Relaxed point defects in AlIn15N16 (I-43m)

Each is one defect in a periodic cell, named by the atoms that it adds and removes. Nearby atoms may have rearranged, and its site needn't be the most stable one. Unless it was free, the lattice is the bulk crystal's, which may come from another functional.

One N vacancy (Al2In30N31, charge +1), relaxed in r2SCAN+rVV10:
63
Lattice="0 0 -9.8868 0 9.8868 0 9.8868 0 0" pbc="T T T"
In 4.941 4.944 -9.868
In 9.876 4.949 -9.884
In 4.945 9.88 -9.884
N 1.106 1.109 -8.779
N 8.77 8.774 -8.771
N 6.184 6.187 -8.654
N 6.15 1.281 -8.638
N 8.633 3.717 -8.636
N 1.277 6.153 -8.637
N 3.713 8.637 -8.635
In 9.88 2.436 -7.451
In 2.433 9.884 -7.451
In 7.44 0.007 -7.446
In 4.918 2.544 -7.413
In 2.54 4.919 -7.415
In 7.386 4.94 -7.379
In 0.003 7.444 -7.446
In 4.936 7.388 -7.378
N 3.688 1.256 -6.225
N 8.633 1.254 -6.173
N 1.252 3.691 -6.225
N 8.658 6.195 -6.197
N 1.251 8.636 -6.173
N 6.191 8.662 -6.197
N 6.034 3.833 -6.074
N 3.83 6.035 -6.072
In 4.942 0.011 -4.954
In 7.371 2.504 -4.956
In 0.008 4.946 -4.954
Al 4.934 4.94 -4.951
In 2.5 7.374 -4.957
In 9.883 0 -4.941
In 2.505 2.509 -4.933
In 7.381 7.384 -4.939
N 3.832 3.836 -3.833
N 6.044 6.047 -3.844
N 6.187 1.234 -3.691
N 1.253 1.257 -3.716
N 8.655 3.695 -3.697
N 1.231 6.19 -3.691
N 8.631 8.636 -3.714
N 3.691 8.658 -3.697
In 4.937 2.513 -2.513
In 2.509 4.94 -2.512
In 7.375 4.956 -2.508
In 4.951 7.378 -2.508
In 7.447 0.007 -2.441
In 9.878 2.436 -2.438
In 0.004 7.451 -2.442
In 2.433 9.884 -2.438
N 8.633 6.172 -1.255
N 6.168 8.636 -1.254
N 3.717 1.268 -1.236
N 1.263 3.72 -1.237
N 6.175 3.698 -1.212
N 3.693 6.178 -1.211
N 8.773 1.113 -1.11
N 1.111 8.776 -1.11
In 2.408 2.412 -0.013
In 7.456 2.442 -0.007
In 7.446 7.448 -0.001
In 2.438 7.46 -0.006
Al 9.878 9.882 -0.007

One Al vacancy (AlIn30N32, charge -3), relaxed in r2SCAN+rVV10:
63
Lattice="0 0 -9.8868 0 9.8868 0 9.8868 0 0" pbc="T T T"
In 2.429 2.43 -9.874
In 4.944 4.943 -9.884
In 7.458 7.457 -9.868
N 3.708 3.708 -8.658
N 6.174 6.173 -8.655
N 1.254 1.253 -8.634
N 6.158 1.263 -8.625
N 8.622 3.729 -8.623
N 1.263 6.158 -8.625
N 3.73 8.62 -8.624
N 8.627 8.627 -8.621
In 2.43 0.013 -7.457
In 0.016 2.43 -7.457
In 9.869 7.453 -7.454
In 7.455 9.871 -7.454
In 4.935 2.509 -7.379
In 2.509 4.936 -7.379
In 7.378 4.953 -7.376
In 4.955 7.378 -7.375
N 3.708 1.23 -6.179
N 8.622 1.264 -6.159
N 1.231 3.709 -6.178
N 8.655 6.172 -6.17
N 1.263 8.62 -6.159
N 6.174 8.657 -6.17
N 6.049 3.837 -6.051
N 3.837 6.049 -6.051
In 2.509 2.508 -4.951
In 0.001 0 -4.944
In 4.944 0.004 -4.944
In 7.378 2.511 -4.935
In 0.004 4.943 -4.944
Al 4.939 4.939 -4.949
In 2.512 7.377 -4.934
In 7.377 7.377 -4.949
N 3.838 3.837 -3.839
N 6.044 6.043 -3.844
N 6.174 1.232 -3.715
N 1.262 1.263 -3.73
N 8.655 3.717 -3.716
N 1.233 6.172 -3.715
N 8.625 8.623 -3.727
N 3.717 8.656 -3.716
In 4.954 2.511 -2.51
In 7.377 4.939 -2.51
In 2.512 4.952 -2.51
In 4.938 7.376 -2.511
In 7.459 0.02 -2.43
In 9.869 2.434 -2.435
In 0.022 7.458 -2.43
In 2.434 9.87 -2.434
N 3.729 1.263 -1.267
N 8.628 1.267 -1.26
N 1.263 3.728 -1.268
N 8.625 6.161 -1.265
N 1.267 8.627 -1.259
N 6.161 8.623 -1.265
N 6.173 3.717 -1.232
N 3.717 6.171 -1.232
In 4.944 -0.001 -0.001
In 7.455 2.434 -0.017
In 0 4.943 -0.001
In 2.435 7.453 -0.018

One Al vacancy (AlIn30N32, charge -1, atomic moments summing to 1.4 μB), loosely relaxed in r2SCAN+rVV10:
63
Lattice="0 0 -9.8868 0 9.8868 0 9.8868 0 0" pbc="T T T"
In 4.942 0.006 -9.882
In 2.427 2.426 -9.851
In 7.439 2.465 -9.857
In 0.006 4.941 -9.881
In 4.939 4.938 -9.881
In 2.467 7.437 -9.857
N 1.186 1.184 -8.705
N 3.708 3.708 -8.653
N 6.162 1.264 -8.624
N 8.636 3.732 -8.615
N 1.264 6.161 -8.624
N 6.178 6.176 -8.648
N 3.733 8.635 -8.615
N 8.585 8.584 -8.597
In 2.426 0.036 -7.463
In 0.038 2.425 -7.463
In 7.439 0.03 -7.423
In 4.937 2.515 -7.372
In 2.515 4.937 -7.372
In 7.381 4.945 -7.372
In 0.03 7.439 -7.423
In 4.947 7.38 -7.372
N 3.708 1.234 -6.18
N 8.637 1.273 -6.156
N 1.234 3.708 -6.179
N 8.658 6.187 -6.181
N 1.273 8.636 -6.156
N 6.188 8.658 -6.181
N 6.056 3.84 -6.047
N 3.84 6.056 -6.047
In 2.515 2.515 -4.95
In 0.007 0.006 -4.947
In 4.939 0.006 -4.949
In 7.381 2.515 -4.943
In 0.007 4.939 -4.949
Al 4.942 4.942 -4.945
In 2.515 7.381 -4.942
In 7.374 7.373 -4.949
N 3.84 3.84 -3.832
N 6.049 6.048 -3.839
N 6.178 1.239 -3.711
N 1.263 1.264 -3.725
N 8.657 3.707 -3.701
N 1.24 6.177 -3.71
N 8.627 8.626 -3.737
N 3.706 8.657 -3.7
In 4.946 2.515 -2.507
In 2.515 4.945 -2.507
In 7.374 4.939 -2.514
In 4.939 7.373 -2.514
In 9.866 7.415 -2.472
In 7.417 9.867 -2.472
In 2.466 0.031 -2.449
In 0.03 2.466 -2.449
N 3.733 1.273 -1.252
N 8.586 1.29 -1.302
N 1.273 3.732 -1.252
N 8.626 6.151 -1.262
N 1.292 8.583 -1.304
N 6.152 8.626 -1.262
N 6.188 3.706 -1.23
N 3.707 6.186 -1.23
In 7.416 7.416 -0.021

One Al vacancy (AlIn30N32, charge -2, atomic moments summing to 0.7 μB), loosely relaxed in r2SCAN+rVV10:
63
Lattice="0 0 -9.8868 0 9.8868 0 9.8868 0 0" pbc="T T T"
In 2.424 2.425 -9.876
N 3.71 3.71 -8.666
N 6.177 6.177 -8.653
N 1.255 1.255 -8.62
N 6.156 1.277 -8.641
N 8.627 3.733 -8.63
N 1.277 6.154 -8.641
N 3.73 8.626 -8.63
N 8.483 8.478 -8.483
In 2.448 0.027 -7.458
In 0.027 2.45 -7.458
In 7.403 0.068 -7.403
In 4.931 2.519 -7.38
In 2.52 4.931 -7.379
In 7.38 4.943 -7.378
In 0.069 7.399 -7.401
In 4.943 7.381 -7.379
N 3.718 1.237 -6.176
N 8.638 1.278 -6.158
N 1.237 3.718 -6.176
N 8.655 6.184 -6.181
N 1.277 8.638 -6.157
N 6.186 8.656 -6.183
N 6.054 3.843 -6.055
N 3.843 6.055 -6.055
Al 4.943 4.943 -4.951
In 0.008 0.009 -4.939
In 4.943 0.01 -4.94
In 2.51 2.51 -4.946
In 7.38 2.521 -4.932
In 0.009 4.94 -4.94
In 2.522 7.381 -4.932
In 7.381 7.382 -4.94
N 6.05 6.05 -3.851
N 3.842 3.841 -3.842
N 6.179 1.237 -3.719
N 1.263 1.264 -3.721
N 8.663 3.715 -3.713
N 1.239 6.175 -3.722
N 8.63 8.63 -3.73
N 3.715 8.665 -3.714
In 4.951 2.512 -2.513
In 2.513 4.95 -2.513
In 7.377 4.933 -2.523
In 4.933 7.378 -2.522
In 7.461 0.027 -2.443
In 9.869 2.423 -2.42
In 0.027 7.455 -2.448
In 2.422 9.869 -2.42
N 3.724 1.264 -1.27
N 1.264 3.725 -1.271
N 8.636 6.156 -1.28
N 1.257 8.612 -1.252
N 6.157 8.636 -1.278
N 8.619 1.255 -1.247
N 6.175 3.721 -1.24
N 3.723 6.172 -1.24
In 7.395 7.393 -0.063
In 4.938 0.007 -0.009
In 7.456 2.452 -0.026
In 0.006 4.939 -0.01
In 4.939 4.937 -0.007
In 2.452 7.452 -0.027

One In vacancy (Al2In29N32, charge -3), relaxed in r2SCAN+rVV10:
63
Lattice="0 0 -9.8868 0 9.8868 0 9.8868 0 0" pbc="T T T"
In 4.897 4.9 -9.882
Al 9.864 9.868 -9.868
N 8.726 8.728 -8.79
N 0.974 0.978 -8.709
N 6.186 6.189 -8.666
N 6.194 1.251 -8.622
N 3.736 3.739 -8.62
N 8.634 3.735 -8.635
N 1.248 6.195 -8.621
N 3.731 8.637 -8.635
In 2.422 0.072 -7.529
In 0.068 2.426 -7.529
In 7.471 0.001 -7.447
In 4.917 2.529 -7.419
In 2.527 4.919 -7.419
In 7.37 4.939 -7.385
In 4.936 7.373 -7.385
In 9.885 7.474 -7.447
N 3.692 1.227 -6.198
N 8.643 1.276 -6.18
N 1.224 3.695 -6.198
N 8.658 6.196 -6.193
N 1.273 8.646 -6.179
N 6.192 8.662 -6.194
N 6.064 3.839 -6.039
N 3.835 6.068 -6.04
In 0.015 0.019 -4.962
In 7.394 2.511 -4.953
Al 4.94 4.944 -4.95
In 2.508 7.396 -4.954
In 4.929 0.008 -4.933
In 2.508 2.511 -4.938
In 0.005 4.931 -4.933
In 7.379 7.383 -4.939
N 3.842 3.846 -3.84
N 6.05 6.052 -3.837
N 6.202 1.241 -3.712
N 1.249 1.252 -3.713
N 8.668 3.672 -3.687
N 1.237 6.206 -3.712
N 8.639 8.643 -3.727
N 3.669 8.67 -3.687
In 4.905 2.493 -2.475
In 2.488 4.908 -2.475
In 7.399 4.942 -2.514
In 4.938 7.4 -2.514
In 7.436 0.013 -2.447
In 2.449 0.065 -2.36
In 0.063 2.452 -2.36
In 0.01 7.44 -2.447
N 3.764 1.241 -1.275
N 1.239 3.767 -1.273
N 8.629 6.178 -1.258
N 6.175 8.632 -1.259
N 6.209 3.7 -1.244
N 3.697 6.212 -1.245
N 8.757 1.094 -1.114
N 1.091 8.761 -1.112
In 4.917 0.055 -0.019
In 7.455 2.446 -0.004
In 0.053 4.92 -0.019
In 7.423 7.426 -0.009
In 2.442 7.456 -0.004

One In vacancy (Al2In29N32, charge -1, atomic moments summing to 1.4 μB), loosely relaxed in r2SCAN+rVV10:
63
Lattice="0 0 -9.8868 0 9.8868 0 9.8868 0 0" pbc="T T T"
In 4.938 0.036 -9.856
In 0.032 4.939 -9.858
In 4.905 4.907 -9.866
In 7.43 7.433 -9.884
N 8.746 8.748 -8.769
N 0.958 0.962 -8.679
N 3.678 3.678 -8.697
N 6.192 6.195 -8.66
N 6.194 1.261 -8.621
N 8.633 3.726 -8.631
N 1.257 6.194 -8.621
N 3.722 8.639 -8.631
In 2.457 0.045 -7.477
In 0.041 2.462 -7.477
In 7.455 0.005 -7.442
In 4.911 2.547 -7.431
In 2.545 4.913 -7.432
In 7.373 4.943 -7.38
In 4.94 7.377 -7.38
In 0.002 7.456 -7.442
N 3.702 1.241 -6.196
N 8.646 1.269 -6.177
N 1.238 3.705 -6.196
N 8.66 6.197 -6.19
N 1.265 8.649 -6.177
N 6.195 8.663 -6.19
N 6.061 3.84 -6.046
N 3.837 6.064 -6.047
In 0.006 0.008 -4.954
In 7.383 2.518 -4.956
Al 4.946 4.95 -4.951
In 2.514 7.385 -4.955
In 4.935 0.012 -4.946
In 2.512 2.515 -4.942
In 0.009 4.938 -4.944
In 7.379 7.381 -4.941
N 3.842 3.847 -3.839
N 6.055 6.059 -3.832
N 6.191 1.241 -3.694
N 1.25 1.253 -3.724
N 8.668 3.685 -3.686
N 1.238 6.194 -3.693
N 8.635 8.639 -3.72
N 3.683 8.672 -3.686
In 4.94 2.543 -2.494
In 2.54 4.943 -2.491
In 7.393 4.952 -2.508
In 4.949 7.397 -2.507
In 2.41 0.014 -2.415
In 7.438 0.011 -2.447
In 0.01 2.414 -2.415
In 0.006 7.442 -2.447
N 3.785 1.196 -1.329
N 1.194 3.786 -1.328
N 6.215 3.71 -1.233
N 3.707 6.219 -1.232
N 8.647 6.171 -1.247
N 6.168 8.651 -1.247
N 8.758 1.096 -1.114
N 1.094 8.761 -1.114
In 7.453 2.447 -0.003
In 2.444 7.456 -0.002
Al 9.841 9.844 -0.02

One In vacancy (Al2In29N32, charge -2, atomic moments summing to 0.7 μB), loosely relaxed in r2SCAN+rVV10:
63
Lattice="0 0 -9.8868 0 9.8868 0 9.8868 0 0" pbc="T T T"
In 4.925 0.048 -9.873
In 0.041 4.93 -9.869
In 4.907 4.91 -9.868
In 2.442 7.46 -9.885
Al 9.862 9.864 -9.87
N 8.731 8.731 -8.789
N 0.97 0.976 -8.695
N 6.193 6.196 -8.658
N 6.195 1.254 -8.619
N 3.732 3.735 -8.633
N 8.636 3.728 -8.628
N 1.253 6.194 -8.618
N 3.725 8.641 -8.629
In 2.42 0.068 -7.514
In 0.063 2.423 -7.511
In 7.472 -0.001 -7.446
In 4.916 2.536 -7.419
In 2.535 4.917 -7.417
In 7.373 4.941 -7.379
In 4.937 7.377 -7.38
In 9.885 7.473 -7.446
N 3.695 1.227 -6.2
N 8.636 1.275 -6.172
N 1.225 3.697 -6.199
N 8.661 6.197 -6.19
N 1.272 8.64 -6.173
N 6.195 8.664 -6.191
N 6.065 3.84 -6.037
N 3.837 6.069 -6.037
In 0.007 0.01 -4.968
In 7.387 2.512 -4.952
Al 4.945 4.949 -4.951
In 2.509 7.39 -4.952
In 4.931 0.009 -4.939
In 2.508 2.51 -4.949
In 0.007 4.933 -4.938
In 7.38 7.383 -4.941
N 3.842 3.846 -3.845
N 6.053 6.056 -3.833
N 1.248 1.249 -3.725
N 6.198 1.238 -3.701
N 8.665 3.679 -3.685
N 1.235 6.201 -3.699
N 8.637 8.639 -3.721
N 3.675 8.668 -3.686
In 4.93 2.524 -2.494
In 2.524 4.935 -2.494
In 7.394 4.946 -2.51
In 4.943 7.399 -2.511
In 2.42 0.03 -2.394
In 7.438 0.009 -2.445
In 0.024 2.418 -2.397
In 0.008 7.443 -2.443
N 3.801 1.193 -1.342
N 1.182 3.808 -1.347
N 8.639 6.17 -1.251
N 6.168 8.641 -1.251
N 6.212 3.704 -1.236
N 3.701 6.216 -1.235
N 8.758 1.09 -1.109
N 1.089 8.762 -1.108
In 7.456 2.445 0.001
In 7.426 7.429 0

One interstitial N atom (Al2In30N33, charge +1, atomic moments summing to 1.4 μB), loosely relaxed in r2SCAN+rVV10:
65
Lattice="0 0 -9.8868 0 9.8868 0 9.8868 0 0" pbc="T T T"
N 0.538 0.995 -8.914
N 8.673 8.691 -8.835
N 6.156 1.25 -8.657
N 8.608 3.724 -8.66
N 1.234 6.166 -8.657
N 6.18 6.197 -8.658
N 3.709 8.624 -8.656
N 3.772 3.777 -8.632
N 1.629 1.481 -8.421
In 9.859 7.45 -7.493
In 7.435 9.872 -7.485
In 4.977 2.521 -7.381
In 2.506 4.978 -7.39
In 7.357 4.959 -7.39
In 4.942 7.369 -7.385
In 9.762 2.627 -7.275
In 2.645 9.796 -7.258
N 8.607 1.241 -6.181
N 1.245 3.758 -6.15
N 8.652 6.201 -6.218
N 1.234 8.63 -6.201
N 6.185 8.661 -6.211
N 3.772 1.27 -6.123
N 6.057 3.85 -6.052
N 3.827 6.066 -6.057
Al 4.93 4.947 -4.958
In 2.492 7.371 -4.954
In 7.357 7.364 -4.966
In 9.867 9.876 -4.958
In 2.505 2.518 -4.93
In 7.355 2.51 -4.946
In 9.861 4.981 -4.923
In 4.97 9.87 -4.911
N 6.033 6.048 -3.855
N 3.826 3.849 -3.839
N 8.611 8.614 -3.752
N 1.234 1.247 -3.743
N 6.181 1.241 -3.704
N 8.651 3.684 -3.707
N 1.223 6.201 -3.702
N 3.662 8.66 -3.702
In 9.859 2.411 -2.456
In 4.941 2.518 -2.539
In 7.36 4.936 -2.54
In 2.493 4.951 -2.531
In 4.911 7.362 -2.537
In 9.858 7.418 -2.486
In 7.379 9.849 -2.509
In 2.406 9.885 -2.453
N 3.709 1.248 -1.282
N 1.234 3.701 -1.274
N 8.612 6.15 -1.288
N 6.128 8.611 -1.288
N 8.675 1.07 -1.214
N 6.186 3.691 -1.246
N 3.663 6.198 -1.237
N 1.064 8.751 -1.154
Al 9.632 9.694 -0.21
In 2.645 2.643 -0.108
In 7.378 7.389 -0.05
In 7.437 2.422 -0.032
In 9.87 4.945 -0.026
In 4.973 4.986 -0.031
In 2.406 7.453 -0.019
In 4.938 9.88 -0.024

One interstitial N atom (Al2In30N33, charge +3), loosely relaxed in r2SCAN+rVV10:
65
Lattice="0 0 -9.8868 0 9.8868 0 9.8868 0 0" pbc="T T T"
In 2.442 2.481 -9.885
In 2.453 7.484 -9.881
In 4.911 5.026 -9.826
N 8.952 8.646 -9.001
N 1.105 1.095 -8.766
N 6.164 1.313 -8.755
N 3.703 3.687 -8.638
N 8.606 3.734 -8.637
N 1.278 6.176 -8.643
N 6.199 6.247 -8.602
N 3.719 8.688 -8.6
In 7.672 0.062 -8.082
In 0.166 2.614 -7.635
In 0.005 7.432 -7.474
In 2.447 0.031 -7.403
In 4.975 2.496 -7.389
In 7.359 4.949 -7.362
In 2.545 4.989 -7.393
In 4.924 7.429 -7.379
N 6.659 8.663 -6.516
N 3.708 1.26 -6.167
N 1.229 3.711 -6.211
N 8.687 6.179 -6.218
N 1.194 8.673 -6.188
N 6.022 3.854 -6.054
N 3.837 6.121 -6.057
N 7.753 0.69 -5.924
N 6.727 9.74 -5.739
Al 4.907 4.974 -4.955
In 2.485 7.415 -4.962
In 2.49 2.553 -4.936
In 0.016 4.947 -4.94
In 7.492 7.249 -4.857
In 9.856 9.785 -4.871
In 7.211 2.588 -4.801
In 4.801 0.278 -4.638
N 6.029 6.077 -3.86
N 1.181 1.271 -3.787
N 3.794 3.887 -3.834
N 8.655 3.691 -3.724
N 1.22 6.227 -3.715
N 8.586 8.615 -3.65
N 3.688 8.663 -3.703
N 6.14 1.382 -3.421
In 2.413 0.032 -2.483
In 2.481 4.996 -2.495
In 7.375 4.967 -2.532
In 4.936 7.387 -2.5
In 7.43 0.027 -2.368
In 9.879 2.465 -2.444
In 4.84 2.673 -2.368
In 0.032 7.445 -2.408
N 3.649 1.279 -1.261
N 1.245 3.729 -1.259
N 8.646 6.145 -1.291
N 6.17 3.841 -1.196
N 3.681 6.228 -1.22
N 6.154 8.628 -1.235
N 1.185 8.791 -1.172
N 8.796 1.143 -1.09
Al 0.092 0 -0.108
In 4.889 0.013 -0.054
In 7.437 2.548 -0.112
In 7.429 7.372 -0.058
In 0.021 4.983 -0.02

One interstitial N atom (Al2In30N33, charge -1), loosely relaxed in r2SCAN+rVV10:
65
Lattice="0 0 -9.8868 0 9.8868 0 9.8868 0 0" pbc="T T T"
In 4.963 0.031 -9.861
In 7.475 2.389 -9.881
N 9.011 8.425 -9.082
N 1.192 1.158 -8.81
N 3.672 3.749 -8.661
N 1.284 6.161 -8.671
N 6.079 1.37 -8.609
N 8.645 3.704 -8.644
N 6.175 6.183 -8.634
N 3.726 8.647 -8.633
N 8.602 9.672 -8.628
In 2.446 0.026 -7.459
In 0.012 2.41 -7.466
In 4.889 2.6 -7.351
In 7.391 4.922 -7.384
In 2.499 4.973 -7.377
In 0.034 7.352 -7.416
In 4.924 7.387 -7.373
In 7.202 0.221 -7.189
N 3.681 1.255 -6.19
N 1.217 3.712 -6.209
N 8.635 6.188 -6.178
N 1.224 8.657 -6.196
N 8.632 1.37 -6.072
N 6.127 8.644 -6.119
N 6.041 3.884 -6.03
N 3.819 6.077 -6.04
In 4.895 0.04 -4.897
In 9.878 0.028 -4.941
In 2.503 2.551 -4.945
In 7.36 2.597 -4.884
In 0.014 4.963 -4.933
Al 4.932 4.983 -4.93
In 2.495 7.418 -4.95
In 7.381 7.384 -4.916
N 3.838 3.865 -3.83
N 6.041 6.072 -3.819
N 1.269 1.281 -3.746
N 6.19 1.255 -3.684
N 8.673 3.749 -3.678
N 1.232 6.232 -3.691
N 8.636 8.644 -3.716
N 3.682 8.669 -3.685
In 2.467 0.052 -2.462
In 0.022 2.478 -2.479
In 4.95 2.548 -2.497
In 2.518 4.984 -2.508
In 7.371 4.955 -2.509
In 4.944 7.413 -2.503
In 7.464 0.03 -2.443
In 0.026 7.498 -2.416
N 3.753 1.274 -1.262
N 1.282 3.73 -1.279
N 8.663 6.146 -1.298
N 8.813 1.16 -1.192
N 6.221 3.7 -1.208
N 3.702 6.23 -1.223
N 6.189 8.654 -1.241
N 1.173 8.853 -1.156
Al 0.055 0.094 -0.056
In 7.384 7.321 -0.073
In 2.486 2.478 -0.018
In 0.017 4.929 -0.013
In 4.934 4.947 -0.009
In 2.428 7.495 -0.015

One interstitial N atom (Al2In30N33, charge -3), loosely relaxed in r2SCAN+rVV10:
65
Lattice="0 0 -9.8868 0 9.8868 0 9.8868 0 0" pbc="T T T"
In 2.45 2.441 -9.873
In 7.456 7.463 -9.854
N 1.113 1.102 -8.839
N 6.153 1.238 -8.848
N 8.769 8.807 -8.761
N 8.643 3.696 -8.653
N 6.2 6.178 -8.699
N 3.696 3.694 -8.642
N 1.237 6.169 -8.641
N 3.701 8.609 -8.647
In 0.07 2.443 -7.466
In 9.854 7.454 -7.453
In 2.373 9.86 -7.476
In 7.405 0.081 -7.367
In 7.383 4.941 -7.392
In 2.515 4.965 -7.374
In 4.931 7.326 -7.396
In 4.963 2.478 -7.323
N 3.449 1.228 -6.225
N 6.191 1.29 -6.2
N 1.231 3.751 -6.199
N 8.69 6.173 -6.206
N 6.213 8.445 -6.215
N 1.255 8.563 -6.177
N 8.895 1.251 -6.147
N 6.054 4.057 -6.038
N 3.79 6.07 -6.032
In 5.008 0.067 -5.03
In 7.358 2.474 -4.996
In 2.453 2.513 -4.932
In 9.885 4.944 -4.94
Al 4.93 4.997 -4.931
In 7.386 7.317 -4.931
In 2.52 7.397 -4.931
In 0.068 9.85 -4.92
N 3.824 3.84 -3.832
N 6.025 6.061 -3.779
N 1.253 1.252 -3.657
N 8.64 3.691 -3.705
N 1.234 6.194 -3.678
N 8.646 8.602 -3.709
N 3.718 8.701 -3.717
N 6.233 1.238 -3.505
In 4.938 2.512 -2.485
In 2.505 4.928 -2.506
In 7.372 4.953 -2.511
In 4.933 7.402 -2.511
In 9.861 2.437 -2.442
In 0.007 7.437 -2.426
In 2.451 9.882 -2.433
In 7.466 9.862 -2.401
N 3.685 1.259 -1.251
N 1.246 3.712 -1.255
N 6.178 8.579 -1.251
N 6.19 3.732 -1.237
N 3.676 6.193 -1.235
N 8.634 6.17 -1.244
N 8.816 1.096 -1.119
N 1.109 8.765 -1.109
In 7.451 2.429 -0.059
In 4.939 4.938 0
In 9.882 4.935 -0.001
In 2.425 7.436 -0.007
In 4.927 9.855 -0.046
Al 9.884 9.885 -0.005

One interstitial N atom (Al2In30N33, charge +2, atomic moments summing to 0.7 μB), loosely relaxed in r2SCAN+rVV10:
65
Lattice="0 0 -9.8868 0 9.8868 0 9.8868 0 0" pbc="T T T"
N 0.514 0.977 -8.928
N 8.701 8.711 -8.823
N 6.158 1.25 -8.655
N 8.606 3.729 -8.66
N 1.236 6.169 -8.659
N 6.181 6.198 -8.661
N 3.718 8.618 -8.667
N 3.744 3.762 -8.637
N 1.519 1.455 -8.448
In 9.863 7.438 -7.483
In 7.431 9.879 -7.477
In 4.973 2.515 -7.387
In 2.5 4.989 -7.387
In 7.346 4.963 -7.384
In 4.954 7.36 -7.38
In 9.696 2.707 -7.198
In 2.701 9.714 -7.216
N 8.607 1.246 -6.173
N 8.648 6.2 -6.216
N 1.235 8.626 -6.193
N 6.185 8.662 -6.21
N 3.745 1.264 -6.14
N 1.25 3.768 -6.14
N 6.046 3.843 -6.059
N 3.828 6.063 -6.06
Al 4.929 4.946 -4.959
In 7.356 7.365 -4.959
In 9.87 9.88 -4.952
In 2.501 2.522 -4.919
In 7.344 2.516 -4.937
In 9.859 4.996 -4.91
In 2.503 7.362 -4.941
In 4.973 9.866 -4.908
N 6.031 6.044 -3.856
N 3.828 3.846 -3.841
N 8.614 8.617 -3.751
N 1.235 1.249 -3.739
N 6.183 1.235 -3.702
N 8.646 3.691 -3.707
N 1.225 6.203 -3.699
N 3.67 8.658 -3.702
In 9.86 2.423 -2.47
In 4.952 2.522 -2.548
In 7.357 4.943 -2.535
In 2.503 4.963 -2.539
In 4.924 7.364 -2.535
In 9.855 7.409 -2.493
In 2.408 9.879 -2.464
In 7.387 9.85 -2.51
N 3.716 1.238 -1.289
N 1.233 3.709 -1.277
N 8.613 6.154 -1.281
N 6.142 8.616 -1.284
N 8.703 1.081 -1.197
N 6.184 3.69 -1.242
N 3.671 6.197 -1.239
N 1.073 8.74 -1.166
Al 9.618 9.644 -0.261
In 2.701 2.687 -0.19
In 7.432 2.425 -0.027
In 4.976 4.99 -0.033
In 9.871 4.951 -0.022
In 2.41 7.443 -0.028
In 7.385 7.391 -0.044
In 4.951 9.882 -0.026

One interstitial N atom (Al2In30N33, charge -2, atomic moments summing to 0.8 μB), loosely relaxed in r2SCAN+rVV10:
65
Lattice="0 0 -9.8868 0 9.8868 0 9.8868 0 0" pbc="T T T"
In 2.451 2.438 -9.884
In 7.452 7.467 -9.87
N 1.112 1.103 -8.85
N 6.174 1.245 -8.769
N 8.773 8.795 -8.767
N 6.198 6.184 -8.709
N 3.691 3.695 -8.649
N 8.651 3.708 -8.64
N 1.245 6.172 -8.646
N 3.703 8.617 -8.633
In 0.081 2.444 -7.472
In 9.864 7.45 -7.455
In 2.364 9.864 -7.472
In 7.446 0.039 -7.352
In 2.511 4.965 -7.377
In 7.385 4.958 -7.395
In 4.93 7.322 -7.395
In 4.923 2.505 -7.303
N 3.443 1.225 -6.205
N 8.904 1.239 -6.164
N 6.191 1.291 -6.212
N 1.23 3.751 -6.198
N 8.69 6.181 -6.202
N 6.208 8.455 -6.204
N 1.256 8.561 -6.175
N 6.055 4.054 -6.047
N 3.791 6.067 -6.034
In 4.96 0.031 -5.055
In 7.389 2.491 -5.023
In 2.439 2.518 -4.921
In 9.884 4.946 -4.938
Al 4.932 4.994 -4.934
In 7.386 7.312 -4.924
In 2.513 7.386 -4.93
In 0.079 9.853 -4.918
N 3.824 3.841 -3.835
N 6.027 6.056 -3.775
N 8.643 3.685 -3.703
N 1.229 6.192 -3.673
N 8.643 8.609 -3.718
N 3.71 8.685 -3.708
N 6.201 1.225 -3.585
N 1.251 1.252 -3.644
In 4.937 2.507 -2.507
In 2.51 4.934 -2.503
In 7.371 4.939 -2.509
In 4.941 7.404 -2.504
In 9.861 2.438 -2.432
In 0.002 7.442 -2.43
In 2.46 9.882 -2.428
In 7.454 9.873 -2.436
N 1.249 3.716 -1.253
N 8.628 6.169 -1.25
N 6.174 8.615 -1.251
N 3.711 1.255 -1.247
N 6.196 3.698 -1.233
N 3.684 6.196 -1.229
N 8.785 1.1 -1.121
N 1.11 8.767 -1.113
In 7.461 2.434 -0.02
In 4.944 4.928 -0.007
In 9.883 4.944 -0.002
In 2.433 7.446 -0.006
In 4.938 9.869 -0.007
Al 9.876 9.882 -0.017

One interstitial Al atom (Al3In30N32, charge +3), relaxed in r2SCAN+rVV10:
65
Lattice="0 0 -9.8868 0 9.8868 0 9.8868 0 0" pbc="T T T"
N 1.08 1.121 -8.782
N 8.793 8.75 -8.833
N 6.135 1.292 -8.687
N 3.678 3.702 -8.671
N 6.167 6.224 -8.654
N 8.638 3.709 -8.628
N 1.241 6.185 -8.648
N 3.724 8.636 -8.631
In 7.448 0.009 -7.7
In 2.424 0.014 -7.516
In 9.881 7.45 -7.47
In 9.863 2.42 -7.44
In 4.926 2.526 -7.407
In 2.493 4.959 -7.411
In 7.37 4.951 -7.443
In 4.949 7.418 -7.361
N 3.623 1.276 -6.25
N 1.196 3.687 -6.218
N 8.669 6.168 -6.24
N 1.294 8.608 -6.221
N 8.498 1.126 -6.054
N 6.015 3.887 -6.104
N 3.838 6.075 -6.07
N 6.312 8.804 -6.067
In 0.261 0.013 -4.951
In 4.662 0.013 -4.959
Al 7.406 0.017 -4.953
In 2.497 2.572 -4.952
In 7.365 2.761 -4.958
In 0.025 4.957 -4.957
Al 4.906 4.952 -4.961
In 7.363 7.155 -4.951
In 2.496 7.339 -4.962
N 8.496 8.785 -3.86
N 6.306 1.109 -3.847
N 3.84 3.836 -3.838
N 6.01 6.017 -3.816
N 1.3 1.306 -3.685
N 8.676 3.745 -3.67
N 1.196 6.224 -3.694
N 3.626 8.631 -3.669
In 4.95 2.498 -2.545
In 2.494 4.954 -2.501
In 7.372 4.964 -2.47
In 4.928 7.381 -2.51
In 9.865 7.49 -2.47
In 2.432 0.008 -2.396
In 9.884 2.464 -2.436
In 7.446 0.019 -2.208
N 3.729 1.275 -1.28
N 1.245 3.728 -1.262
N 6.172 3.689 -1.259
N 8.638 6.204 -1.281
N 3.68 6.209 -1.242
N 6.135 8.615 -1.229
N 8.796 1.163 -1.076
N 1.088 8.786 -1.132
Al 0.011 0.009 -0.015
In 4.898 0.01 -0.012
In 2.429 2.464 -0.009
In 7.436 2.5 -0.016
In 0.009 4.955 -0.011
In 4.91 4.955 -0.012
In 2.431 7.445 -0.014
In 7.434 7.412 -0.006
